Relaxed point defects in ZnV2O6 (C2/m)

Each is one defect in a periodic cell, named by the atoms that it adds and removes. Nearby atoms may have rearranged, and its site needn't be the most stable one. Unless it was free, the lattice is the bulk crystal's, which may come from another functional.

V in place of one O atom (O47V17Zn8, charge +5, atomic moments summing to 1.9 μB), loosely relaxed in r2SCAN:
72
Lattice="2.3555 -6.9556 -6.1987 9.2644 -3.4778 0.076 -6.9877 -5.2167 6.1607" pbc="T T T"
O 6.083 -8.662 -4.359
O 1.419 -6.947 -4.25
V 4.453 -8.659 -3.96
V 8.853 -10.431 -3.925
O 4.146 -10.45 -3.493
O -0.469 -8.661 -3.389
O 8.77 -8.715 -3.36
O 4.177 -6.951 -3.375
O 7.328 -10.429 -2.69
V 2.249 -6.967 -2.669
O 7.463 -6.892 -2.588
O 2.831 -8.696 -2.53
O 2.844 -5.28 -2.443
V 2.62 -10.502 -2.188
V 7.134 -8.623 -2.09
V 7.275 -5.162 -2.096
V 2.539 -3.479 -2.127
V 7.207 -12.09 -1.954
O 0.885 -10.505 -1.989
O 5.458 -8.68 -1.767
O 0.877 -3.447 -1.827
O 5.621 -5.146 -1.745
O 5.578 -12.143 -1.593
O 1.029 -6.983 -1.561
O 3.454 -14.014 -0.74
O -1.145 -12.144 -0.655
O 3.297 -10.69 -0.684
O -1.386 -5.323 -0.711
O -1.2 -8.648 -0.618
O 8.097 -5.042 -0.637
O 3.306 -3.246 -0.648
Zn 4.707 -9.368 -0.166
Zn 4.663 -4.62 -0.21
Zn 0.036 -10.542 -0.053
Zn 0.117 -3.139 -0.086
Zn -4.59 -12.134 -0.008
Zn -0.21 -6.854 -0.008
Zn -0.012 -13.718 0.076
Zn 4.622 -12.509 0.075
O 1.097 -8.896 0.567
O 0.979 -5.096 0.563
O 1.234 -12.168 0.749
O 5.911 -10.571 0.745
O 5.855 -3.376 0.75
O -3.465 -10.548 0.765
O 1.212 -1.618 0.796
O 5.696 -6.873 1.005
O 3.665 -8.616 1.315
O 3.602 -5.283 1.297
O -0.874 -3.394 1.576
O -0.933 -10.461 1.701
O 3.722 -12.284 1.792
O -0.921 -6.983 1.825
V 4.164 -6.935 1.792
V 1.906 -8.772 1.981
V 1.83 -5.183 1.962
V 2.094 -12.193 2.193
V -2.522 -10.445 2.178
V -2.585 -6.985 2.151
O 2.169 -6.971 2.393
V -2.303 -3.469 2.36
O 1.93 -10.416 2.686
O -2.837 -5.226 2.703
O -2.833 -8.728 2.751
O 0.494 -8.642 3.357
O -4.229 -6.96 3.41
O 0.469 -5.321 3.38
O 4.841 -6.941 3.477
V 0.151 -6.992 4.06
V -4.355 -5.312 4.104
O 3.285 -8.741 4.518
O -1.43 -6.993 4.557

V in place of one O atom (O47V17Zn8, charge +7), loosely relaxed in r2SCAN:
72
Lattice="2.3555 -6.9556 -6.1987 9.2644 -3.4778 0.076 -6.9877 -5.2167 6.1607" pbc="T T T"
Zn 2.281 -6.997 -6.052
O 6.025 -8.721 -4.348
O 1.414 -6.984 -4.103
V 8.901 -10.441 -3.879
V 4.393 -8.655 -3.947
O 4.143 -10.487 -3.468
O -0.487 -8.74 -3.427
O 8.75 -8.714 -3.358
O 4.177 -6.972 -3.334
O 7.414 -10.482 -2.6
O 2.761 -8.769 -2.564
O 7.389 -6.898 -2.64
O 2.729 -5.273 -2.483
V 2.26 -6.996 -2.404
V 2.457 -3.468 -2.152
V 2.54 -10.541 -2.148
V 7.106 -8.661 -2.094
V 7.16 -5.199 -2.126
V 7.245 -12.199 -1.91
O 0.84 -10.554 -1.901
O 0.799 -3.386 -1.869
O 5.446 -8.774 -1.77
O 5.54 -5.119 -1.721
O 5.622 -12.197 -1.521
O 0.917 -7.017 -1.46
O 3.41 -14.073 -0.69
O -1.252 -12.215 -0.671
O 3.236 -10.683 -0.652
O -1.399 -5.214 -0.698
O 8.047 -5.071 -0.693
O 3.211 -3.263 -0.663
O -1.082 -8.763 -0.593
O 3.391 -7.094 -0.53
Zn 4.668 -9.434 -0.153
Zn 4.618 -4.523 -0.174
Zn -0.104 -10.587 -0.054
Zn 0.012 -3.191 -0.093
Zn -0.332 -6.751 0.029
Zn -0.075 -13.765 0.11
Zn 4.61 -12.591 0.081
O 1 -5 0.619
O 1.155 -12.203 0.72
O 5.945 -10.568 0.738
O -3.48 -10.65 0.761
O 5.905 -3.403 0.793
O 1.134 -1.636 0.815
V 3.845 -6.982 1.039
O 5.614 -6.992 0.97
O 3.616 -5.197 1.442
O 3.717 -8.781 1.591
O -1.011 -3.43 1.593
O -0.943 -10.427 1.729
O 3.667 -12.29 1.754
O -0.925 -7.031 1.853
V 1.855 -5.132 2.007
V 2.037 -12.241 2.149
O 2.158 -7.021 2.138
V -2.562 -10.497 2.178
V -2.593 -7.065 2.151
V -2.479 -3.483 2.306
O 1.855 -10.397 2.537
O -2.896 -8.767 2.732
V 2.356 -8.785 2.778
O -2.787 -5.248 2.751
O 0.546 -8.617 3.398
O -4.258 -6.936 3.387
O 0.489 -5.383 3.407
O 4.925 -6.998 3.585
V -4.254 -5.249 4.01
V 0.085 -7.006 4.126
O 3.135 -8.75 4.323
O -1.502 -7.041 4.598

V in place of one O atom (O47V17Zn8, charge -1, atomic moments summing to 1.9 μB), loosely relaxed in r2SCAN:
72
Lattice="2.3555 -6.9556 -6.1987 9.2644 -3.4778 0.076 -6.9877 -5.2167 6.1607" pbc="T T T"
O 6.069 -8.624 -4.482
O 1.339 -7.002 -4.502
V 4.406 -8.708 -4.152
V 9.003 -10.47 -3.984
O 8.747 -12.198 -3.452
O 4.164 -10.395 -3.463
O 8.784 -8.712 -3.503
O 3.028 -8.428 -2.672
O 7.523 -6.942 -2.747
O 3.009 -5.471 -2.711
O 7.278 -10.473 -2.634
V 4.615 -6.929 -2.278
V 2.662 -3.584 -2.158
V 7.115 -12.179 -2.092
V 2.677 -10.34 -2.112
V 7.377 -8.682 -2.088
V 7.391 -5.196 -2.148
O 0.495 -6.961 -1.841
V 2.2 -6.947 -1.814
O 1.017 -10.269 -1.745
O 5.558 -8.394 -1.687
O 5.58 -5.463 -1.717
O 1.032 -3.629 -1.734
O 5.495 -12.224 -1.634
O 3.387 -13.976 -0.689
O -1.199 -12.178 -0.733
O 3.508 -10.357 -0.66
O -1.278 -8.752 -0.707
O 3.511 -3.57 -0.705
O 3.517 -6.89 -0.613
O -1.173 -5.178 -0.639
O 8.15 -5.199 -0.65
Zn -0.08 -10.493 -0.135
Zn 4.572 -12.387 0.049
Zn -0.266 -7.03 -0.027
Zn 0.026 -3.425 -0.022
Zn 4.643 -1.813 0.023
Zn 4.725 -8.788 0.095
Zn 4.693 -5.159 0.114
Zn 9.259 -3.517 0.058
O 1.229 -12.185 0.589
O -3.524 -10.587 0.594
O 1.224 -8.514 0.583
O 1.145 -1.68 0.616
O 5.854 -10.398 0.745
O 1.226 -5.192 0.661
O 5.775 -3.519 0.747
O 5.833 -6.97 0.764
O -0.898 -10.474 1.632
O 3.668 -8.651 1.748
O -0.944 -3.433 1.712
O 3.689 -12.225 1.764
O -0.955 -6.938 1.778
O 3.661 -5.212 1.821
V -2.56 -10.42 1.986
V 2.007 -12.164 2.063
V 2.009 -8.617 2.063
V -2.61 -6.959 2.141
V 2.003 -5.185 2.138
V -2.579 -3.48 2.126
O 1.838 -10.391 2.597
O -2.81 -8.725 2.656
O 1.804 -6.913 2.708
O -2.807 -5.222 2.702
O 0.426 -8.643 3.419
O -4.175 -7.013 3.497
O 5.047 -6.98 3.55
O 0.451 -5.162 3.555
V 0.196 -6.945 4.048
V -4.42 -5.242 4.022
O -1.449 -6.963 4.45
O 3.212 -8.723 4.471

V in place of one O atom (O47V17Zn8, charge +2, atomic moments summing to 4.6 μB), loosely relaxed in r2SCAN:
72
Lattice="2.3555 -6.9556 -6.1987 9.2644 -3.4778 0.076 -6.9877 -5.2167 6.1607" pbc="T T T"
O 6.01 -8.698 -4.605
O 1.391 -6.977 -4.642
V 4.414 -8.682 -4.186
V 9.083 -10.38 -4.053
O 4.094 -10.281 -3.428
O 4.178 -7.056 -3.424
O 9.036 -8.742 -3.309
O -0.269 -8.533 -3.225
O 7.411 -6.996 -2.796
O 7.293 -10.231 -2.728
O 2.755 -5.235 -2.747
V 6.941 -12.023 -2.418
O 2.267 -8.607 -2.276
V 7.19 -5.237 -2.231
V 2.564 -3.508 -2.164
V 2.657 -10.482 -2.088
V 7.145 -8.607 -2.04
V 2.91 -6.912 -1.979
O 5.578 -5.225 -1.788
O 0.943 -3.423 -1.746
O 5.531 -8.57 -1.568
O 0.828 -10.473 -1.503
O 5.627 -12.13 -1.447
V 0.652 -8.646 -1.173
O 3.442 -14.05 -0.82
O -0.962 -8.089 -0.835
O 8.058 -5.222 -0.782
O -1.332 -12.376 -0.739
O -1.226 -4.969 -0.665
O 3.441 -3.573 -0.715
O 3.491 -10.601 -0.636
O 3.526 -6.699 -0.461
Zn 4.635 -2.013 -0.064
Zn 4.481 -12.534 0.033
Zn -0.098 -3.306 -0.003
Zn -0.032 -11.189 0.111
Zn 4.68 -9.109 0.064
Zn 4.698 -5.16 0.082
Zn -0.35 -6.464 0.195
O 1.339 -8.587 0.522
O -3.463 -10.576 0.641
O 1.119 -1.713 0.615
O 1.318 -12.505 0.683
O 6.044 -10.39 0.741
O 1.18 -5.148 0.653
O 5.77 -3.539 0.752
O 5.944 -6.586 0.908
O -0.972 -10.548 1.648
O 3.777 -8.693 1.692
O 3.777 -12.184 1.778
O -0.895 -3.424 1.888
O -0.876 -6.916 1.966
V 2.131 -12.242 2.147
V -2.617 -10.453 2.075
V 2.142 -8.684 2.087
O 3.711 -5.12 2.097
V -2.579 -6.953 2.191
V 1.923 -5.189 2.163
V -2.55 -3.383 2.255
O 1.796 -10.488 2.496
O -2.774 -8.748 2.603
O 1.85 -6.946 2.617
O -2.85 -5.166 2.66
O 0.443 -8.736 3.346
O -4.148 -6.987 3.404
O 0.487 -5.253 3.465
O -4.107 -3.403 3.62
V 0.174 -7.032 3.937
V -4.41 -5.193 3.954
O 3.174 -8.723 4.268
O -1.44 -6.992 4.419
Zn 2.25 -8.779 6.04

V in place of one O atom (O47V17Zn8, charge +4, atomic moments summing to 2.9 μB), loosely relaxed in r2SCAN:
72
Lattice="2.3555 -6.9556 -6.1987 9.2644 -3.4778 0.076 -6.9877 -5.2167 6.1607" pbc="T T T"
Zn 2.378 -6.903 -6.134
O 6.078 -8.633 -4.351
O 1.404 -6.947 -4.236
V 8.815 -10.421 -3.963
V 4.457 -8.653 -3.937
O 4.17 -10.459 -3.502
O -0.498 -8.692 -3.414
O 4.162 -6.942 -3.36
O 8.764 -8.675 -3.343
O 7.324 -10.425 -2.686
V 2.234 -6.964 -2.675
O 7.455 -6.876 -2.564
O 2.84 -8.72 -2.507
O 2.837 -5.248 -2.444
V 2.635 -10.498 -2.202
V 7.153 -8.623 -2.089
V 7.274 -5.152 -2.082
V 2.523 -3.477 -2.127
V 7.225 -12.097 -1.98
O 0.888 -10.53 -1.992
O 5.463 -8.675 -1.783
O 0.862 -3.434 -1.809
O 5.617 -5.135 -1.74
O 5.59 -12.168 -1.632
O 1.018 -6.986 -1.556
O 3.458 -13.996 -0.735
O -1.138 -12.155 -0.653
O 3.341 -10.728 -0.704
O -1.389 -5.331 -0.698
O -1.195 -8.675 -0.633
O 8.09 -5.03 -0.619
O 3.298 -3.221 -0.649
Zn 4.715 -9.377 -0.189
Zn 4.644 -4.6 -0.217
Zn 0.122 -3.127 -0.063
Zn 0.039 -10.552 -0.046
Zn -0.206 -6.877 -0.022
Zn 0.007 -13.724 0.081
Zn 4.62 -12.466 0.06
O 1.093 -8.9 0.568
O 0.991 -5.103 0.566
O 5.892 -10.598 0.737
O 5.814 -3.322 0.701
O 1.227 -12.15 0.753
O -3.477 -10.525 0.775
O 1.209 -1.609 0.819
O 5.733 -6.936 1
O 3.664 -8.633 1.292
O 3.618 -5.32 1.278
O -0.846 -3.397 1.602
O -0.948 -10.458 1.706
O 3.723 -12.275 1.802
O -0.932 -6.986 1.798
V 4.202 -6.965 1.773
V 1.909 -8.772 1.98
V 1.848 -5.197 1.96
V -2.591 -6.983 2.142
V 2.092 -12.196 2.204
V -2.538 -10.434 2.19
O 2.173 -6.984 2.393
V -2.281 -3.47 2.387
O 1.926 -10.408 2.704
O -2.846 -5.244 2.7
O -2.825 -8.713 2.76
O 0.492 -8.636 3.358
O -4.252 -6.956 3.403
O 0.476 -5.33 3.36
O 4.847 -6.966 3.474
V 0.163 -6.984 4.06
V -4.363 -5.319 4.114
O -1.422 -6.968 4.539
O 3.281 -8.737 4.552

V in place of one O atom (O47V17Zn8, charge +6, atomic moments summing to 1 μB), loosely relaxed in r2SCAN:
72
Lattice="2.3555 -6.9556 -6.1987 9.2644 -3.4778 0.076 -6.9877 -5.2167 6.1607" pbc="T T T"
Zn 2.287 -6.99 -6.058
O 6.015 -8.731 -4.357
O 1.418 -6.972 -4.091
V 4.386 -8.672 -3.95
V 8.902 -10.418 -3.871
O 4.124 -10.487 -3.469
O -0.467 -8.727 -3.423
O 8.74 -8.698 -3.359
O 4.175 -6.977 -3.343
O 7.422 -10.482 -2.595
O 7.362 -6.926 -2.623
O 2.76 -8.762 -2.55
O 2.729 -5.267 -2.484
V 2.27 -6.996 -2.398
V 2.55 -10.548 -2.16
V 7.109 -8.667 -2.078
V 7.192 -5.213 -2.118
V 2.458 -3.468 -2.143
V 7.245 -12.209 -1.928
O 0.852 -10.564 -1.896
O 5.449 -8.784 -1.754
O 5.551 -5.117 -1.75
O 0.808 -3.395 -1.834
O 5.62 -12.214 -1.541
O 0.925 -7.027 -1.455
O 3.403 -14.06 -0.658
O -1.258 -12.217 -0.686
O 3.253 -10.699 -0.667
O -1.395 -5.202 -0.677
O 8.049 -5.095 -0.663
O 3.236 -3.265 -0.662
O -1.089 -8.776 -0.609
O 3.42 -7.061 -0.555
Zn 4.64 -4.545 -0.185
Zn -0.092 -10.592 -0.067
Zn 4.659 -9.435 -0.135
Zn 0.006 -3.224 -0.062
Zn -0.315 -6.736 0.028
Zn -0.079 -13.773 0.104
Zn 4.598 -12.561 0.084
O 0.992 -5.033 0.611
O 1.137 -12.205 0.699
O 5.934 -10.6 0.729
O -3.496 -10.628 0.765
O 5.909 -3.404 0.798
O 1.126 -1.641 0.812
O 5.667 -6.972 0.939
V 3.882 -6.984 1.015
O 3.656 -5.21 1.443
O 3.734 -8.742 1.557
O -0.981 -3.442 1.646
O -0.961 -10.435 1.697
O 3.643 -12.259 1.76
O -0.938 -7.037 1.834
V 1.86 -5.172 1.999
V 2.009 -12.185 2.139
V -2.601 -7.068 2.144
O 2.148 -7.012 2.105
V -2.562 -10.497 2.178
V -2.486 -3.475 2.294
O 1.742 -10.413 2.574
O -2.896 -8.763 2.733
O -2.793 -5.254 2.742
V 2.334 -8.734 2.815
O 0.508 -8.615 3.438
O -4.272 -6.938 3.382
O 0.496 -5.396 3.406
O 4.961 -6.993 3.555
V -4.265 -5.252 3.996
V 0.085 -7.01 4.147
O 3.154 -8.709 4.353
O -1.512 -7.038 4.59

V in place of one Zn atom (O48V17Zn7, charge +3), loosely relaxed in r2SCAN:
72
Lattice="2.3555 -6.9556 -6.1987 9.2644 -3.4778 0.076 -6.9877 -5.2167 6.1607" pbc="T T T"
Zn 6.966 -8.695 -6.065
O 1.417 -6.951 -4.636
O 6.019 -8.703 -4.381
V 4.358 -8.675 -4.062
V 9.021 -10.437 -3.989
O 4.09 -10.455 -3.53
O -0.399 -8.686 -3.485
O 8.838 -8.702 -3.447
O 4.228 -6.931 -3.39
O 7.429 -10.444 -2.65
O 2.815 -8.663 -2.696
O 2.79 -5.203 -2.709
O 7.541 -6.948 -2.512
V 2.604 -10.393 -2.122
V 2.616 -6.931 -2.079
V 7.249 -5.199 -2.061
V 2.618 -3.495 -2.077
V 7.207 -12.162 -2.031
V 7.241 -8.719 -2.028
O 0.951 -10.428 -1.79
O 0.966 -6.95 -1.783
O 5.571 -12.175 -1.597
O 5.624 -8.687 -1.608
O 5.659 -5.243 -1.596
O 0.999 -3.462 -1.624
O -1.136 -12.192 -0.712
O 3.406 -10.305 -0.654
O -1.182 -8.639 -0.678
O -1.15 -5.36 -0.661
O 3.506 -3.503 -0.663
O 3.428 -6.889 -0.609
O 8.154 -4.855 -0.634
Zn 4.589 -11.815 0.003
Zn 0.056 -10.409 -0.033
Zn 4.609 -8.488 0.041
Zn 0.027 -7.029 -0.007
Zn 0.069 -3.805 0.026
Zn 4.62 -5.198 0.093
O -3.553 -10.736 0.601
O 1.139 -12.161 0.716
O 5.884 -10.353 0.709
O 1.178 -8.684 0.651
O 1.212 -5.368 0.747
O 1.201 -1.552 0.703
O 5.808 -6.904 0.793
O 5.782 -3.496 0.805
O 3.659 -12.193 1.632
O -1.048 -10.464 1.602
O -0.941 -3.496 1.637
O 3.691 -8.701 1.747
O 3.694 -5.218 1.837
O -0.905 -6.914 1.94
V -2.654 -10.504 2.042
V 2.04 -12.179 2.122
V 2.05 -8.719 2.092
V -2.698 -6.955 2.131
V -2.552 -3.451 2.126
V 2.062 -5.258 2.203
O -2.848 -8.712 2.567
O 1.852 -10.436 2.71
O -2.813 -5.212 2.709
O 1.842 -7.018 2.759
O 0.325 -8.75 3.351
O -4.163 -6.962 3.448
O -4.193 -3.474 3.535
V -0.055 -6.988 3.613
O 0.503 -5.272 3.646
V -4.343 -5.198 4.073
O 3.256 -8.738 4.637
O -1.379 -6.984 4.589
O 1.134 -7.398 5.411
V 2.103 -8.52 6.104

V in place of one Zn atom (O48V17Zn7, charge +2, atomic moments summing to 1 μB), loosely relaxed in r2SCAN:
72
Lattice="2.3555 -6.9556 -6.1987 9.2644 -3.4778 0.076 -6.9877 -5.2167 6.1607" pbc="T T T"
Zn 6.961 -8.697 -6.063
O 1.399 -6.953 -4.572
O 5.998 -8.704 -4.387
V 4.339 -8.682 -4.065
V 9.031 -10.429 -4.003
O 4.093 -10.462 -3.514
O -0.408 -8.689 -3.481
O 8.83 -8.692 -3.436
O 4.205 -6.943 -3.404
O 2.806 -8.676 -2.687
O 2.787 -5.204 -2.695
O 7.428 -10.443 -2.632
O 7.522 -6.958 -2.542
V 2.607 -10.404 -2.113
V 2.605 -6.934 -2.079
V 7.23 -5.217 -2.066
V 2.614 -3.495 -2.085
V 7.223 -12.165 -2.023
V 7.25 -8.719 -2.025
O 0.96 -10.438 -1.764
O 0.965 -6.953 -1.744
O 5.577 -12.177 -1.611
O 5.629 -8.69 -1.612
O 5.618 -5.244 -1.631
O 0.991 -3.451 -1.646
O -1.136 -12.204 -0.703
O 3.427 -10.325 -0.653
O -1.177 -8.637 -0.662
O -1.14 -5.325 -0.654
O 8.115 -4.931 -0.663
O 3.487 -3.496 -0.66
O 3.434 -6.907 -0.618
Zn 4.611 -11.845 0.008
Zn 0.048 -10.431 -0.019
Zn 4.627 -8.503 0.036
Zn 0.015 -7.013 0.023
Zn 0.056 -3.728 0.027
Zn 4.634 -5.192 0.074
O -3.514 -10.664 0.612
O 1.151 -12.179 0.708
O 5.896 -10.356 0.722
O 1.191 -8.694 0.651
O 1.202 -5.328 0.74
O 1.179 -1.604 0.696
O 5.816 -6.902 0.78
O 5.773 -3.477 0.789
O 3.668 -12.196 1.641
O -1.024 -10.47 1.62
O 3.704 -8.705 1.733
O -0.94 -3.491 1.669
O 3.689 -5.216 1.811
V -2.642 -10.497 2.046
O -0.887 -6.918 1.954
V 2.046 -12.183 2.124
V 2.065 -8.726 2.09
V -2.672 -6.949 2.145
V -2.563 -3.442 2.128
V 2.062 -5.257 2.193
O -2.842 -8.705 2.578
O 1.858 -10.44 2.698
O 1.844 -7.015 2.726
O -2.807 -5.21 2.704
O 0.324 -8.745 3.339
O -4.148 -6.967 3.44
O -4.173 -3.464 3.531
V -0.024 -7.008 3.676
O 0.501 -5.286 3.651
V -4.349 -5.205 4.077
O 3.267 -8.709 4.58
O -1.411 -6.986 4.561
O 1.086 -7.358 5.391
V 2.098 -8.484 6.091
